Relaxed structures from a DFT study of interstitial O near the interface of Si4O5N2 on Si(001)

They can include metastable forms and reference structures, such as a clean host or a free molecule. Learned potentials proposed many of the starting structures, and made any amorphous part.

A periodic cell (H6N22O55Si154, charge +1, net moment 1 μB), relaxed in HSE06:
237
Lattice="11.5491 0 0 0 11.5491 0 -0.5436 -0.5228 28.8671" pbc="T T T"
O 10.908 7.26 0.155
O 0.385 11.315 0.329
O 3.295 11.279 0.343
Si 10.292 11.39 0.505
Si 9.294 3.81 0.559
O 5.145 5.997 0.604
Si 4.938 11.221 0.611
Si 2.195 3.538 0.651
Si 4.573 7.508 0.659
Si 5.179 3.266 0.813
Si 9.465 7.416 0.985
Si 2.273 7.549 1.028
Si 1.839 11.316 1.126
Si 9.559 1.758 1.815
O 5.56 8.044 1.839
Si 5.465 5.211 2.043
Si 1.798 5.491 2.046
Si 9.546 9.542 1.964
Si 5.482 1.425 2.108
Si 1.841 1.799 2.236
Si 9.376 5.487 2.222
Si 5.533 9.629 2.289
Si 1.813 9.381 2.392
Si 7.57 1.67 3.238
Si 11.353 1.817 3.402
Si 11.397 5.518 3.425
Si 7.39 5.567 3.416
Si 7.612 9.614 3.39
Si 3.65 5.524 3.517
Si 11.329 9.423 3.514
Si 3.712 1.678 3.612
Si 3.687 9.527 3.739
Si 7.466 3.588 4.699
Si 7.498 7.576 4.707
Si 11.371 3.655 4.848
Si 11.356 7.459 4.809
Si 7.578 11.446 4.811
Si 11.362 11.408 4.787
Si 3.719 3.632 4.9
Si 3.7 7.477 4.886
Si 3.65 11.406 5.05
Si 9.377 3.601 6.097
Si 9.409 7.485 6.131
Si 1.763 3.604 6.189
Si 5.647 3.653 6.223
Si 1.731 7.498 6.184
Si 5.644 7.537 6.191
Si 1.673 11.387 6.245
Si 5.662 11.406 6.222
Si 9.466 11.388 6.184
Si 9.377 5.515 7.44
Si 1.784 5.544 7.508
Si 1.718 9.436 7.545
Si 9.442 9.434 7.515
Si 1.732 1.728 7.604
Si 5.627 1.748 7.596
Si 9.445 1.733 7.559
Si 5.652 5.617 7.569
Si 5.621 9.467 7.556
Si 11.344 5.279 8.712
Si 3.681 1.744 8.92
Si 7.537 1.748 8.943
Si 11.362 1.663 8.932
Si 3.689 5.63 8.918
Si 7.56 5.627 8.947
Si 3.656 9.495 8.877
Si 7.539 9.489 8.915
Si 11.357 9.522 8.901
O 11.221 6.439 9.829
Si -0.165 3.532 10.249
Si -0.17 -0.186 10.338
Si 3.663 -0.167 10.29
Si 7.528 -0.159 10.326
Si 3.687 3.675 10.253
Si 7.527 3.68 10.264
Si 3.652 7.606 10.263
Si 7.553 7.594 10.29
Si -0.185 7.89 10.527
Si 1.764 3.688 11.611
Si 5.604 3.696 11.619
Si 9.456 3.685 11.585
Si 5.589 7.672 11.604
Si 1.773 -0.137 11.704
Si 5.569 -0.148 11.668
Si 9.451 -0.113 11.698
Si 1.799 7.68 11.75
Si 9.4 7.761 11.755
Si 5.54 5.707 12.836
Si 9.506 5.67 12.809
Si 1.746 5.63 12.941
Si 5.569 1.779 13.014
Si 9.449 1.818 13.048
Si 1.753 1.803 13.056
Si 5.616 9.542 13.119
Si 1.841 9.549 13.161
Si 9.405 9.607 13.177
Si 7.531 5.798 14.017
Si -0.211 5.477 14.245
Si 3.692 5.695 14.294
Si -0.179 1.748 14.438
Si 3.679 1.844 14.436
Si 7.487 1.755 14.381
Si -0.152 9.472 14.433
Si 3.74 9.507 14.574
Si 7.518 9.686 14.578
Si 7.333 3.892 15.274
Si -0.119 7.397 15.53
Si 7.532 7.568 15.571
Si 3.617 3.839 15.739
Si -0.18 -0.183 15.825
Si 3.744 -0.05 15.838
Si -0.259 3.653 15.826
Si 3.746 7.49 15.866
Si 7.606 0.043 16.086
Si 9.065 3.889 16.749
Si 5.63 4.473 16.791
Si 9.484 7.104 16.769
Si 5.793 6.819 16.942
Si 1.695 6.902 16.925
Si 1.751 0.235 17.034
H 1.736 1.734 17.02
Si 1.71 4.399 17.064
Si 5.571 0.015 17.339
N 9.293 5.455 17.408
Si 9.678 0 17.491
O 8.294 2.789 17.769
O 1.394 7.865 18.223
O 5.361 10.161 18.219
O 6.045 3.986 18.334
N 5.638 1.394 18.444
N 9.752 7.664 18.401
O 9.464 10.261 18.447
O 10.236 1.146 18.549
O 1.984 3.735 18.546
O 6.302 7.006 18.491
Si 6.899 2.633 18.613
Si 9.698 6.041 18.945
Si 1.846 -0.018 19.367
Si 9.379 8.967 19.414
O 11.131 5.488 19.453
N 3.56 -0.066 19.618
O 3.421 8.703 19.562
Si 4.427 9.978 19.561
Si 1.817 8.403 19.682
Si 4.533 1.36 19.806
Si 7.141 7.092 19.88
Si 10.871 1.343 20.05
N 1.045 1.518 19.951
Si 1.921 3.071 20.03
N 7.797 8.696 20.017
N 1.192 10.019 20.041
O 7.406 2.337 20.109
N 8.485 5.953 20.12
N 3.475 2.555 20.584
O 1.357 7.135 20.672
O 10.379 9.049 20.738
O 7.55 -0.28 20.835
Si 0.443 5.738 20.811
O 5.409 9.735 20.818
O 10.62 0.01 20.915
O 10.149 2.509 20.915
H 6.136 6.861 20.921
O 1.321 4.331 20.96
Si 7.01 9.765 21.082
Si 7.04 1.211 21.242
Si -0.094 10.207 21.172
N 5.361 1.195 21.349
Si 9.014 5.665 21.726
N 10.748 5.897 22.023
H 2.894 0.542 22.087
Si 3.871 1.633 22.081
O 8.637 4.175 22.217
Si 9.249 2.687 22.274
O 7.981 1.685 22.463
O 8.087 6.702 22.553
O 7.3 9.272 22.61
O 0.545 10.36 22.663
Si 7.214 7.817 23.314
O 5.629 7.423 23.364
O 10.155 2.445 23.579
O 3.947 2.047 23.657
H 1.262 4.744 23.713
Si 10.952 6.164 23.715
O 10.792 7.741 24.086
Si 1.002 10.88 24.154
H 7.064 4.378 24.328
N 0.845 5.45 24.305
O 3.22 8.07 24.34
O 2.502 -0.063 24.361
O 9.635 5.536 24.444
O 0.035 0.535 24.612
Si 4.701 7.496 24.685
Si 3.575 1.031 24.911
Si 10.476 1.65 24.942
N 7.817 7.741 24.918
N 0.876 9.476 25.123
N 7.108 4.94 25.165
Si 8.375 6.083 25.303
O 4.898 0.248 25.421
O 4.604 6.013 25.37
Si 10.905 8.747 25.355
Si 2.188 8.481 25.54
O 9.781 9.896 25.457
O 9.204 0.903 25.612
N 5.367 8.6 25.826
O 11.004 2.751 25.989
Si 1.337 5.531 25.955
Si 7.046 8.817 26.038
N 7.262 10.537 26.035
O 3.034 1.939 26.136
Si 5.735 5.132 26.161
O 1.798 7.057 26.212
Si 8.891 11.001 26.252
O 2.466 4.455 26.391
Si 5.914 -0.103 26.649
O 10.889 7.902 26.729
O 2.946 9.349 26.66
N 5.092 3.663 26.794
N 8.867 6.152 26.927
Si 3.398 3.278 27.003
N -0.007 5.234 26.999
Si 4.44 9.074 27.172
O 6.459 1.275 27.305
Si -0.407 3.598 27.345
O 6.294 6.008 27.421
Si 10.455 6.496 27.414
O 7.441 8.363 27.554
O 9.217 10.996 27.848
Si 6.064 2.733 27.919
Si 7.625 6.779 27.931
N 5.084 10.512 27.88
O 0.699 2.826 28.224
O 4.36 7.875 28.238
O 9.87 3.575 28.311
O 7.415 3.402 28.497
H 1.204 7.254 28.541
N 3.179 2.974 28.724

A periodic cell (H12N44O109Si308), relaxed in HSE06:
473
Lattice="11.5491 11.5491 0 -11.5491 11.5491 0 -0.5436 -0.5228 28.8671" pbc="T T T"
O -0.636 7.273 0.158
O -0.637 18.821 0.16
O -11.164 11.342 0.33
O -8.258 11.299 0.338
O 0.393 11.33 0.322
O 3.307 11.295 0.342
Si -1.249 11.4 0.512
Si 10.294 11.407 0.525
Si -2.249 3.821 0.575
O 5.15 6.014 0.61
Si -6.618 11.233 0.628
Si 4.949 11.231 0.628
Si -2.25 15.367 0.569
O 5.148 17.567 0.611
Si 2.196 3.555 0.666
Si -6.981 7.525 0.673
Si 4.578 7.524 0.671
Si 2.196 15.101 0.661
Si -6.368 14.829 0.829
Si 5.182 14.832 0.83
Si -2.076 7.432 0.998
Si 2.279 7.569 1.041
Si -2.077 18.983 0.998
Si 2.27 19.12 1.039
Si -9.71 11.338 1.138
Si 1.848 11.331 1.13
O 5.572 8.06 1.844
Si -1.988 13.316 1.814
Si 9.566 13.327 1.833
O -6.004 8.06 1.859
Si 1.798 5.51 2.047
Si -1.995 9.559 1.969
Si 9.555 9.561 1.975
Si 1.796 17.058 2.042
Si -6.081 12.99 2.125
Si 5.496 12.992 2.12
Si -6.08 16.775 2.05
Si 5.463 16.777 2.053
Si -2.17 5.503 2.228
Si -9.707 13.367 2.243
Si 1.847 13.358 2.229
Si -2.171 17.05 2.224
Si 5.541 9.647 2.295
Si -6.022 9.651 2.297
Si 1.819 9.406 2.394
Si 1.814 20.959 2.396
Si -3.983 13.232 3.238
Si 7.584 13.257 3.27
Si -0.189 1.846 3.426
Si -0.149 5.542 3.437
Si -4.158 5.587 3.423
Si -3.937 9.628 3.389
Si 7.62 9.636 3.401
Si -0.19 13.379 3.4
Si -4.155 17.135 3.422
Si -0.15 17.088 3.432
Si 3.653 5.546 3.521
Si -0.211 9.432 3.521
Si 3.646 17.098 3.523
Si -0.212 20.988 3.528
Si 3.714 13.24 3.615
Si -7.85 13.262 3.641
Si 3.697 9.542 3.743
Si -7.863 9.555 3.752
Si -4.055 7.592 4.709
Si 7.507 7.595 4.717
Si -4.083 15.149 4.695
Si 7.496 15.185 4.744
Si -0.194 7.479 4.82
Si -0.185 11.426 4.782
Si 11.364 11.434 4.795
Si -3.975 11.46 4.811
Si 7.586 11.471 4.825
Si -0.174 15.217 4.841
Si -0.194 19.028 4.817
Si -0.171 3.69 4.871
Si 3.705 7.497 4.885
Si -7.848 15.223 4.928
Si 3.721 15.196 4.892
Si 3.691 19.055 4.89
Si 3.653 11.425 5.048
Si -7.91 11.438 5.062
Si -2.146 7.51 6.137
Si -2.171 15.159 6.09
Si -2.132 19.052 6.146
Si -2.136 3.684 6.169
Si 1.748 3.671 6.244
Si -5.912 7.548 6.192
Si 1.74 7.514 6.189
Si 5.648 7.547 6.193
Si -5.892 11.417 6.224
Si -2.079 11.406 6.178
Si 1.677 11.403 6.241
Si 5.663 11.417 6.226
Si 9.478 11.425 6.202
Si -5.9 15.213 6.222
Si 1.767 15.164 6.185
Si 5.643 15.213 6.224
Si 1.725 19.065 6.199
Si -9.883 11.42 6.265
Si -2.174 17.068 7.436
Si -2.131 5.614 7.545
Si -2.107 9.453 7.507
Si 1.715 9.453 7.534
Si 9.45 9.464 7.529
Si 1.782 17.101 7.506
Si 1.723 1.772 7.622
Si 1.751 5.616 7.584
Si -5.932 9.477 7.557
Si 5.624 9.476 7.558
Si -5.923 13.308 7.596
Si -2.105 13.295 7.555
Si 1.732 13.29 7.6
Si 5.628 13.307 7.597
Si 9.454 13.33 7.579
Si -5.884 17.172 7.565
Si 5.64 17.172 7.563
Si 1.707 21.014 7.556
Si -0.207 16.837 8.706
Si -0.193 5.63 8.925
Si 3.707 5.632 8.918
Si -0.19 9.44 8.894
Si -7.898 9.502 8.877
Si -4.01 9.485 8.91
Si 3.653 9.492 8.871
Si 7.542 9.495 8.919
Si -0.186 13.197 8.927
Si -7.868 13.303 8.924
Si -4.012 13.299 8.941
Si 3.68 13.293 8.919
Si 7.536 13.308 8.949
Si -3.983 17.174 8.949
Si 3.683 17.176 8.92
Si -0.189 21.15 8.927
Si -0.186 1.821 8.967
Si -4.018 5.629 8.951
O -0.355 18.067 9.74
Si -0.167 15.08 10.248
Si -0.173 -0.079 10.345
Si -4.026 3.685 10.277
Si -0.171 3.721 10.303
Si -7.903 7.608 10.259
Si -4.019 7.583 10.282
Si -0.172 7.569 10.274
Si 3.666 7.598 10.256
Si 7.558 7.595 10.29
Si -0.174 11.313 10.311
Si -7.887 11.388 10.292
Si -4.023 11.386 10.321
Si 3.662 11.377 10.285
Si 7.527 11.396 10.33
Si -7.858 15.23 10.262
Si -4.02 15.227 10.268
Si 3.686 15.22 10.257
Si -0.19 19.472 10.521
Si -2.111 3.668 11.619
Si 1.778 3.679 11.638
Si -2.086 7.621 11.627
Si -5.972 7.667 11.604
Si 5.595 7.667 11.603
Si -5.942 15.24 11.623
Si -2.092 15.214 11.587
Si 1.763 15.217 11.61
Si 5.598 15.239 11.625
Si 1.751 7.569 11.652
Si -9.775 11.414 11.705
Si -5.979 11.397 11.666
Si -2.09 11.402 11.681
Si 1.764 11.382 11.683
Si 5.566 11.396 11.666
Si 9.449 11.434 11.706
Si 1.791 19.211 11.742
Si -2.144 19.292 11.757
Si -2.067 5.634 12.842
Si -6.014 5.702 12.838
Si 5.549 5.702 12.837
Si -2.042 17.201 12.812
Si 1.742 17.162 12.942
Si 1.764 5.605 12.964
Si -5.977 13.32 13.016
Si -2.097 13.336 13.041
Si 1.747 13.322 13.048
Si 5.564 13.318 13.017
Si -2.108 1.798 13.068
Si 1.755 1.787 13.07
Si -5.933 9.533 13.114
Si -2.101 9.508 13.077
Si 1.804 9.471 13.08
Si 5.617 9.534 13.115
Si -9.716 9.537 13.151
Si 9.407 9.593 13.175
Si -4.037 5.79 14.031
Si -4.014 17.334 14.015
Si -0.209 5.456 14.246
Si -0.211 17.011 14.243
Si 3.707 5.686 14.301
Si 3.687 17.232 14.29
Si -0.18 1.733 14.444
Si -0.151 9.432 14.396
Si -4.057 13.291 14.373
Si -0.181 13.275 14.431
Si 7.476 13.295 14.387
Si -7.864 13.384 14.439
Si 3.671 13.374 14.429
Si -0.15 21.007 14.431
Si 3.712 9.468 14.524
Si -3.993 9.638 14.514
Si -7.811 9.496 14.565
Si 7.518 9.673 14.573
Si -4.225 3.882 15.282
Si -4.213 15.429 15.274
Si -0.121 7.377 15.528
Si -0.121 18.932 15.529
Si -4.018 7.556 15.58
Si 7.536 7.555 15.571
Si 3.613 3.829 15.743
Si 3.604 15.374 15.734
Si -0.266 3.637 15.834
Si -0.186 11.331 15.801
Si -11.733 11.35 15.829
Si -7.804 11.485 15.835
Si 3.731 11.463 15.81
Si -0.265 15.182 15.823
Si -7.808 7.479 15.863
Si 3.747 7.48 15.865
Si -3.928 11.555 16.053
Si 7.603 11.577 16.086
Si -2.489 3.876 16.746
Si -2.481 15.427 16.742
Si -2.064 7.09 16.768
Si -5.921 16.009 16.787
Si 5.616 16.01 16.788
Si -2.063 18.644 16.767
Si -5.764 6.809 16.941
Si 5.794 6.807 16.937
Si 1.697 6.889 16.918
Si 1.694 18.438 16.92
Si -9.797 11.771 17.029
Si 1.744 11.753 17.014
H -9.811 13.27 17.026
H 1.725 13.253 17.006
Si 1.704 4.387 17.061
Si 1.7 15.934 17.055
Si -5.968 11.537 17.322
Si 5.562 11.54 17.322
N -2.26 5.441 17.413
N -2.255 16.993 17.41
Si -1.872 11.523 17.469
Si 9.672 11.538 17.487
O -3.263 2.774 17.767
O -3.249 14.323 17.766
O 1.394 7.848 18.223
O -6.185 10.141 18.216
O 5.353 10.142 18.214
O 1.394 19.398 18.225
O -5.503 15.517 18.332
O 6.031 15.518 18.334
N -1.792 7.649 18.404
O -2.086 10.244 18.444
N -5.899 12.918 18.434
N 5.628 12.923 18.433
N -1.794 19.203 18.403
O -1.315 1.135 18.55
O 1.983 3.728 18.547
O -5.255 6.991 18.496
O 6.304 6.994 18.491
O 9.466 10.252 18.454
O -1.31 12.671 18.532
O 1.978 15.273 18.541
Si -4.645 14.166 18.602
Si 6.888 14.166 18.602
Si -1.854 6.026 18.947
Si -1.852 17.579 18.944
Si -2.168 8.954 19.412
Si -9.701 11.52 19.361
Si 1.841 11.515 19.352
Si -2.167 20.506 19.415
O -0.423 5.469 19.462
O -0.421 17.025 19.46
O -8.127 8.691 19.564
O 3.417 8.688 19.568
Si -7.12 9.965 19.556
Si 4.423 9.964 19.557
N -7.987 11.469 19.615
N 3.553 11.467 19.615
Si 1.812 8.388 19.68
Si 1.817 19.939 19.681
Si -7.009 12.893 19.795
Si 4.527 12.893 19.797
Si -4.41 7.081 19.88
N 1.042 13.053 19.939
Si -4.407 18.632 19.878
Si -0.678 1.333 20.047
N 1.046 1.508 19.952
Si 1.922 3.059 20.027
N -3.751 8.684 20.015
N 7.799 8.686 20.017
N -10.355 10.007 20.043
N 1.187 10.004 20.038
Si -0.681 12.877 20.033
Si 1.916 14.607 20.023
N -3.066 5.944 20.125
O -4.14 13.875 20.102
O 7.396 13.873 20.1
N -3.062 17.495 20.124
N -8.07 14.09 20.575
N 3.471 14.09 20.577
O 1.354 7.121 20.674
O -1.174 9.041 20.742
O 1.359 18.672 20.675
O -1.169 20.59 20.743
Si 0.441 5.724 20.815
O -6.138 9.726 20.815
O 5.408 9.725 20.813
O -3.995 11.259 20.831
O 7.549 11.26 20.833
Si 0.443 17.277 20.814
O -1.402 2.497 20.918
H -5.411 6.855 20.925
H 6.139 6.854 20.92
O -0.932 11.549 20.907
O 10.621 11.55 20.915
O -1.401 14.044 20.903
O 1.322 4.318 20.965
O 1.319 15.866 20.96
Si -4.537 9.755 21.078
Si 7.009 9.755 21.078
Si -0.095 10.199 21.17
Si -4.504 12.751 21.234
Si 7.036 12.751 21.235
Si -0.091 21.748 21.173
N -6.183 12.733 21.341
N 5.356 12.73 21.341
Si -2.537 5.661 21.73
Si -2.533 17.211 21.729
N -0.802 5.89 22.029
N -0.8 17.444 22.028
H -8.647 12.079 22.084
H 2.891 12.082 22.085
Si -7.672 13.172 22.074
Si 3.868 13.172 22.076
O -2.913 4.168 22.219
O -2.905 15.716 22.214
Si -2.303 2.68 22.275
Si -2.295 14.228 22.266
O -3.564 13.226 22.456
O 7.975 13.228 22.457
O -3.463 6.698 22.559
O -4.245 9.268 22.607
O 7.3 9.267 22.607
O -3.464 18.245 22.557
O -11 10.362 22.665
O 0.546 10.365 22.661
Si -4.333 7.816 23.32
Si 7.215 7.814 23.319
O -5.919 7.429 23.371
O 5.63 7.425 23.37
O -1.401 2.442 23.584
O -7.597 13.594 23.648
O 3.949 13.594 23.649
O -1.388 13.989 23.572
H 1.256 4.743 23.723
Si -0.597 6.167 23.721
H 1.254 16.292 23.723
Si -0.597 17.719 23.721
O -0.756 7.747 24.084
O -0.756 19.298 24.089
Si -10.544 10.885 24.157
Si 1.005 10.885 24.155
H -4.475 4.374 24.344
N 0.846 5.455 24.309
O -8.324 8.079 24.345
O 3.225 8.076 24.343
H -4.475 15.923 24.345
N 0.846 17.006 24.309
O -1.915 5.542 24.449
O -9.046 11.495 24.364
O 2.505 11.492 24.364
O -1.915 17.092 24.447
O 0.036 0.54 24.612
O 0.04 12.089 24.613
Si -6.844 7.505 24.696
Si 4.705 7.503 24.695
N -3.731 7.748 24.923
Si -7.969 12.589 24.914
Si 3.58 12.587 24.914
Si -1.069 13.205 24.944
N -3.73 19.297 24.921
Si -1.071 1.655 24.951
N 0.879 9.479 25.121
N 0.88 21.03 25.125
N -4.44 4.95 25.172
N -4.439 16.499 25.173
Si -3.172 6.091 25.313
Si -3.172 17.64 25.313
O -6.941 6.021 25.378
O 4.609 6.02 25.379
Si -0.642 8.752 25.355
O -6.647 11.805 25.424
O 4.903 11.805 25.423
Si -0.641 20.302 25.361
Si -9.357 8.489 25.546
Si 2.192 8.489 25.544
O -1.766 9.902 25.457
O 9.785 9.902 25.472
O -2.341 12.456 25.61
O 9.21 12.456 25.624
N -6.18 8.61 25.835
N 5.369 8.61 25.831
O -0.54 2.759 25.992
Si 1.339 5.537 25.962
Si -4.5 8.826 26.044
Si 7.049 8.827 26.042
N -4.285 10.547 26.04
N 7.265 10.548 26.039
O -0.545 14.31 25.987
Si 1.34 17.086 25.961
O -8.509 13.503 26.133
O 3.04 13.501 26.134
Si -5.812 5.14 26.173
O 1.801 7.064 26.212
Si -5.811 16.689 26.174
O 1.803 18.612 26.213
Si -2.655 11.007 26.259
Si 8.894 11.007 26.27
O 2.47 4.463 26.39
O 2.471 16.01 26.389
O -0.655 7.906 26.727
O -8.599 9.356 26.664
O 2.951 9.358 26.66
Si -5.635 11.457 26.66
Si 5.916 11.457 26.659
O -0.651 19.454 26.732
N -6.453 15.222 26.803
N 5.097 15.222 26.802
N -2.678 6.162 26.935
N -2.677 17.712 26.934
N -0.005 5.241 27.003
Si -8.148 14.838 27.016
Si 3.402 14.836 27.014
N -0.004 16.79 27.002
Si -7.106 9.086 27.186
Si 4.444 9.086 27.182
O -5.089 12.837 27.307
O 6.458 12.838 27.309
Si -0.403 3.604 27.355
O -5.248 6.022 27.425
Si -1.089 6.503 27.422
Si -0.404 15.152 27.35
O -5.247 17.572 27.425
Si -1.089 18.051 27.424
O -4.102 8.373 27.557
O 7.448 8.374 27.555
O -2.326 11.002 27.85
Si -3.918 6.79 27.944
N -6.465 10.527 27.888
N 5.089 10.523 27.885
O 9.212 11.007 27.864
Si -5.484 14.292 27.936
Si 6.066 14.294 27.937
Si -3.917 18.341 27.943
O 0.707 2.837 28.227
O -7.183 7.885 28.246
O 4.362 7.883 28.239
O 0.708 14.384 28.221
O -1.677 3.582 28.314
O -1.677 15.128 28.31
O -4.127 3.411 28.504
H 1.219 7.271 28.549
O -4.128 14.963 28.5
H 1.209 18.828 28.549
N -8.367 14.539 28.73
N 3.183 14.537 28.729
